Relaxed structures: amorphous Co71Ta18P11

A learned potential made each cell by melting and quenching, and DFT then relaxed it at 0 K.

A cell of the glass, with its volume free (71 Co, 11 P and 18 Ta atoms), relaxed in r2SCAN:
100
Lattice="10.6213 0 0 0 10.6213 0 0 0 10.6213" pbc="T T T"
Co 6.893 1.06 0.082
Co 2.344 6.244 0.196
Co 9.556 0.099 0.38
Ta 5.025 5.204 0.43
P 8.798 2.439 0.487
Co 4.706 2.486 0.51
Co 2.695 3.872 0.582
Co 7.63 5.668 0.582
Co 2.299 0.028 0.705
Co 5.169 7.893 0.654
Co 9.026 8.038 0.713
Co 6.995 9.495 1.017
Ta 4.718 10.521 1.169
Co 6.921 3.299 1.344
Co 0.621 1.978 1.504
Co 0.737 4.615 1.459
Ta 2.932 8.206 1.625
Co 0.596 7.169 1.74
Co 9.269 3.768 2.133
P 9.214 6.154 2.106
Co 8.271 1.094 2.162
Ta 0.437 10.136 2.422
Co 5.763 1.728 2.496
Ta 2.88 1.914 2.509
Co 4.617 3.833 2.523
Co 4.887 6.508 2.522
Co 7.331 7.494 2.515
P 8.534 9.516 2.516
Ta 2.607 5.399 2.801
Ta 6.908 4.945 3.107
Co 5.152 8.823 3.055
P 10.028 1.855 3.371
Co 2.792 9.963 3.357
P 1.473 7.924 3.619
Co 9.8 8.116 3.621
Co 6.594 10.56 3.563
Co 0.833 3.444 3.722
Co 0.061 5.723 3.711
Co 7.798 2.232 4.114
Co 9.094 0.057 4.427
Co 4.388 0.49 4.516
Co 8.952 4.115 4.48
Co 4.538 5.125 4.474
Co 6.09 7.006 4.509
Co 3.507 7.431 4.467
Co 3.119 3.141 4.639
Co 1.755 1.12 4.728
Co 8.511 6.439 4.677
Co 7.606 8.748 4.721
Ta 5.474 2.711 4.868
Co 0.746 9.585 4.9
Co 2.207 5.258 5.319
Co 10.152 2.072 5.541
Co 0.835 7.142 5.526
Co 5.415 9.072 5.461
Co 6.731 0.554 5.808
Co 6.617 4.79 5.773
P 1.388 3.156 6.029
Co 10.608 4.755 5.967
Ta 2.934 9.403 6.144
P 4.867 6.453 6.237
Ta 9.471 8.629 6.305
P 8.632 5.341 6.597
P 0.685 0.143 6.696
Co 4.037 4.425 6.717
Ta 8.063 2.833 6.756
Co 7.28 7.081 6.803
Co 8.838 0.462 6.92
Ta 3.275 1.884 7.049
Co 2.81 6.904 6.96
Co 7.097 9.352 7.348
Co 4.881 10.548 7.295
Co 5.668 2.701 7.384
Co 5.085 8.052 7.632
Co 1.051 8.567 7.623
Co 10.557 6.363 7.655
Co 0.616 2.005 7.896
Co 5.884 5.339 8.071
Co 9.796 4.006 8.227
Co 6.871 0.932 8.311
Ta 1.91 4.388 8.322
Co 2.192 0.031 8.479
Co 10.271 10.304 8.572
Co 8.219 5.557 8.702
Co 9.168 7.896 8.711
P 1.686 6.881 8.865
Co 3.978 6.195 8.971
Co 9.005 1.747 9.068
Co 4.297 3.705 9.054
Co 4.564 1.144 9.298
Ta 3.501 8.786 9.331
Co 8.184 9.839 9.421
Ta 6.966 3.476 9.537
Ta 6.822 7.43 9.527
Co 5.809 9.729 9.503
Co 2.519 2.188 9.696
P 0.723 0.942 10.004
Co 0.192 3.226 10.132
Ta 10.236 5.846 10.221
Ta 0.649 8.732 10.292

A cell of the glass, with its volume free (71 Co, 11 P and 18 Ta atoms), relaxed in r2SCAN:
100
Lattice="10.647 0 0 0 10.647 0 0 0 10.647" pbc="T T T"
P 0.733 3.674 0.114
P 3.988 6.097 0.063
Co 1.971 10.487 0.106
Co 3.413 8.197 0.252
Ta 7.353 3.062 0.413
Co 0.192 5.843 0.432
Co 6.048 7.204 0.408
Co 4.804 3.271 0.815
Co 2.514 4.603 0.841
P 4.673 9.89 0.813
Ta 0.408 8.442 0.863
Co 1.602 2.169 1.349
Co 9.819 2.442 1.274
Co 0.025 0.164 1.6
Co 9.056 4.772 1.587
P 6.865 5.373 1.616
Co 6.857 9.332 1.584
P 8.494 0.745 1.73
Co 3.711 1.102 1.725
Co 6.143 1.352 1.775
Co 8.191 7.195 1.915
Co 4.69 5.425 1.956
Ta 2.282 6.763 2.205
Co 2.779 9.477 2.207
Co 4.837 7.794 2.427
Co 9.108 9.239 2.693
Ta 0.511 4.21 2.801
Co 10.417 6.694 2.775
Ta 3.373 3.413 2.873
Co 6.153 3.746 3.032
Co 5.106 10.063 2.988
Co 8.269 2.787 3.1
Ta 1.318 1.189 3.441
Co 0.936 9.015 3.451
Co 7.37 0.361 3.602
Co 5.038 1.672 3.756
Co 5.898 6.229 3.926
Co 6.863 8.546 3.88
Ta 8.381 5.339 3.957
Co 3.524 5.874 4.114
Co 3.188 0.04 4.233
Co 10.063 10.583 4.58
Co 10.517 2.689 4.783
Co 1.544 7.063 4.805
Ta 3.937 8.318 4.807
P 8.671 1.575 4.937
Co 2.049 3.768 4.895
Ta 9.59 7.834 4.86
Co 4.729 4.121 4.952
Co 10.614 5.374 5.028
Co 5.478 10.466 5.211
Co 3.642 2.07 5.592
P 7.068 7.267 5.683
Ta 6.418 2.295 5.797
Co 8.797 3.72 5.928
Co 6.719 4.918 5.904
Ta 7.805 9.916 5.936
Co 1.42 1.334 5.972
Ta 1.181 9.396 6.056
Co 4.978 6.431 6.313
Co 3.444 10.391 6.514
P 0.552 4.091 6.581
Co 8.728 6.125 6.63
Ta 2.801 5.46 6.751
Co 8.476 1.553 7.101
Co 0.495 6.894 7.124
Co 2.911 7.92 7.121
Co 5.497 8.665 7.108
Co 5.003 3.927 7.315
P 5.75 0.125 7.378
Co 2.389 3.004 7.395
Co 9.527 8.577 7.459
Co 10.182 0.123 7.675
Co 10.581 2.423 7.806
Co 4.222 1.604 7.898
Co 1.831 0.751 8.201
Ta 7.617 4.055 8.165
Ta 7.216 7.227 8.383
Co 7.686 10.001 8.411
Co 6.615 1.733 8.507
P 9.65 5.634 8.57
Co 1.006 4.626 8.734
Co 1.077 9.089 8.735
Co 4.636 7.085 8.757
Ta 3.641 9.686 8.864
Co 3.541 4.645 9.125
P 5.28 3.141 9.345
Co 8.815 1.58 9.391
Ta 1.96 6.826 9.355
Co 9.981 7.533 9.471
Co 9.489 3.833 9.835
Co 5.927 5.148 9.815
Co 5.9 9.156 9.759
Ta 2.881 2.307 9.932
Co 9.823 10.031 9.891
Co 0.364 1.474 9.961
Co 5.023 0.994 10.24
Co 8.188 5.915 10.345
Co 8.163 8.496 10.472
Co 7.358 0.303 10.563

A cell of the glass, with its volume free (71 Co, 11 P and 18 Ta atoms), relaxed in r2SCAN:
100
Lattice="10.6368 0 0 0 10.6368 0 0 0 10.6368" pbc="T T T"
P 8.034 3.75 0.114
Co 9.12 8.047 0.126
Co 3.467 7.587 0.235
Ta 6.358 8.66 0.342
P 4.619 5.755 0.357
Co 6.866 6.218 0.375
Co 3.318 3.956 0.517
Co 8.866 1.761 0.596
Ta 1.173 5.754 0.639
Ta 1 1.836 0.814
Co 5.863 3.965 0.762
Co 3.547 1.138 1.21
Co 0.628 9.547 1.332
Ta 6.275 0.971 1.38
Ta 9.033 5.459 1.699
Ta 8.806 10.023 1.842
Ta 3.909 9.379 1.923
P 10.252 7.595 2.114
Co 5.237 7.135 2.153
Co 7.652 7.592 2.239
Co 7.539 3.335 2.294
Co 3.242 5.787 2.283
Co 10.286 3.294 2.382
Co 1.828 7.709 2.354
Co 2.129 3.603 2.536
P 8.912 1.7 2.816
Co 6.252 9.609 2.808
P 2.443 1.29 3.04
Co 0.344 0.73 3.121
Ta 4.735 3.393 3.068
Co 6.863 5.527 3.106
Co 0.594 5.565 3.091
Co 4.529 0.782 3.489
Co 10.458 9.128 3.667
Co 6.901 1.623 3.782
Co 2.246 9.627 3.82
Co 9.271 6.758 4.089
Co 8.137 8.786 4.104
Co 3.49 7.46 4.162
Co 6.049 7.738 4.265
P 0.799 3.736 4.358
Ta 8.896 4.117 4.379
Co 2.595 5.155 4.525
Co 4.958 5.691 4.535
Co 9.118 0.512 4.699
Co 2.724 2.604 4.786
Co 4.589 9.447 4.784
Co 6.498 3.909 4.992
Ta 1.029 7.441 5.023
Co 6.745 10.372 5.094
Co 2.988 0.374 5.519
Co 7.406 6.322 5.462
Co 0.764 10.202 5.563
Ta 5.209 1.699 5.746
Co 10.632 5.329 5.724
Co 8.016 2.12 5.934
Co 4.316 4.015 6.002
Co 9.356 9.238 5.97
Co 10.237 2.977 6.301
Co 2.778 8.669 6.26
P 1.25 1.611 6.35
Co 7.21 8.53 6.437
Co 5.133 7.68 6.525
Co 3.442 6.2 6.681
Co 9.456 7.05 6.731
Ta 1.911 4.199 6.923
Co 8.312 4.637 6.897
Co 5.909 5.394 6.99
Co 4.689 10.035 7.045
Co 9.934 0.632 7.208
Co 3.202 2.131 7.235
Co 6.457 3.037 7.384
Co 0.438 8.891 7.525
Ta 7.362 0.345 7.613
Co 1.343 6.792 7.593
Co 10.399 4.879 8.137
Ta 2.189 10.56 8.053
Co 8.787 9.038 8.341
Co 5.038 1.192 8.444
Co 0.777 2.244 8.479
Ta 8.933 2.686 8.521
Ta 7.522 6.927 8.464
Co 3.405 8.181 8.478
Co 6.029 9.021 8.597
Ta 4.421 3.979 8.69
P 10.204 7.22 8.947
Co 5.074 6.612 8.973
Co 6.862 4.636 9.096
Co 2.709 5.755 9.176
Co 2.906 1.812 9.636
P 1.737 3.799 9.605
Co 6.799 2.158 9.704
Ta 10.207 10.596 9.705
Co 4.239 10.04 9.835
Co 9.034 5.605 9.886
Co 1.352 8.206 9.946
Co 7.748 10.495 10.077
Co 10.352 3.654 10.437
P 4.779 2.285 10.57
P 2.175 10.344 10.609

A cell of the glass, with its volume free (71 Co, 11 P and 18 Ta atoms), relaxed in r2SCAN:
100
Lattice="10.6354 0 0 0 10.6354 0 0 0 10.6354" pbc="T T T"
Co 10.529 1.033 0.019
Co 5.466 1.418 0.142
Co 8.057 5.662 0.114
Co 6.522 7.925 0.172
Co 9.373 3.415 0.446
Co 5.667 5.678 0.528
Ta 2.856 1.189 0.556
Co 4.474 3.489 0.774
Co 7.716 10.06 0.879
P 0.725 2.749 0.988
Co 1.385 9.837 0.992
Co 0.628 5.015 1.275
Co 3.144 5.559 1.278
Co 5.206 10.083 1.364
Ta 1.494 7.415 1.607
Ta 6.999 3.429 1.705
Co 4.601 7.485 1.673
Ta 8.96 7.724 1.727
P 9.963 10.124 1.847
Co 9.032 1.438 1.866
P 9.055 5.131 1.984
Co 2.455 3.182 2.318
Co 6.773 0.945 2.446
Co 6.914 6.203 2.446
Co 0.908 1.051 2.553
Co 4.651 1.864 2.626
Co 6.633 8.619 2.55
Ta 3.159 9.736 2.877
Co 10.313 3.406 2.988
Ta 4.751 4.781 2.955
Co 10.29 6.339 3.443
Co 8.346 9.898 3.444
P 3.103 7.268 3.51
Ta 1.809 5.092 3.642
P 2.804 1.512 3.729
P 8.204 2.23 3.702
Ta 0.318 8.845 3.868
Co 5.558 10.198 3.895
Co 8.281 4.536 3.973
Co 5.211 7.621 4.023
Co 9.919 0.88 4.327
Co 8.175 7.377 4.29
Co 3.653 3.293 4.648
Co 6.284 5.678 4.717
Co 1.093 2.638 4.79
Co 1.613 0.131 4.937
Ta 6.115 3.002 4.865
Co 7.264 0.714 5.168
Co 3.92 5.921 5.16
Co 4.358 0.811 5.313
Co 1.542 6.947 5.316
Co 6.735 8.819 5.291
Co 10.467 4.905 5.376
Co 3.362 8.614 5.444
Ta 9.184 2.719 5.945
Co 9.808 7.169 5.963
Ta 9.188 9.687 6.004
Co 2.219 4.668 6.069
Ta 7.893 5.38 6.369
Co 0.98 8.969 6.507
Co 5.569 7.072 6.562
Ta 2.792 2.247 6.824
Co 0.351 0.944 6.867
Co 2.736 10.427 6.942
Ta 4.982 4.381 7.111
Co 0.578 3.5 7.192
Co 4.832 9.381 7.236
P 6.918 9.956 7.179
Co 3.405 6.42 7.406
Co 7.692 7.794 7.392
Co 8.239 0.987 7.508
Ta 5.614 1.435 7.605
Co 7.331 3.274 7.571
Ta 0.868 6.318 7.702
Co 2.794 8.456 8.139
Co 10.107 8.419 8.184
Co 2.451 4.358 8.336
Co 9.143 6.045 8.373
P 9.839 0.131 8.7
Co 9.784 2.437 8.657
Co 6.644 5.789 8.694
Co 3.678 0.411 8.943
Co 4.927 7.429 8.959
Co 1.313 10.3 9.023
Co 1.56 2.11 9.054
Co 7.979 9.626 9.082
Co 4.006 2.74 9.171
P 8.466 4.136 9.188
Co 0.293 4.482 9.395
Co 4.287 5.154 9.499
Co 5.756 10.017 9.516
P 8.452 7.622 9.695
Co 6.228 3.579 9.767
Co 2.388 6.44 9.769
P 1.184 8.257 9.781
Ta 7.837 1.539 10.018
Co 10.441 6.693 10.35
Ta 3.566 8.986 10.523
Co 9.953 9.199 10.492
Co 2.318 3.889 10.555
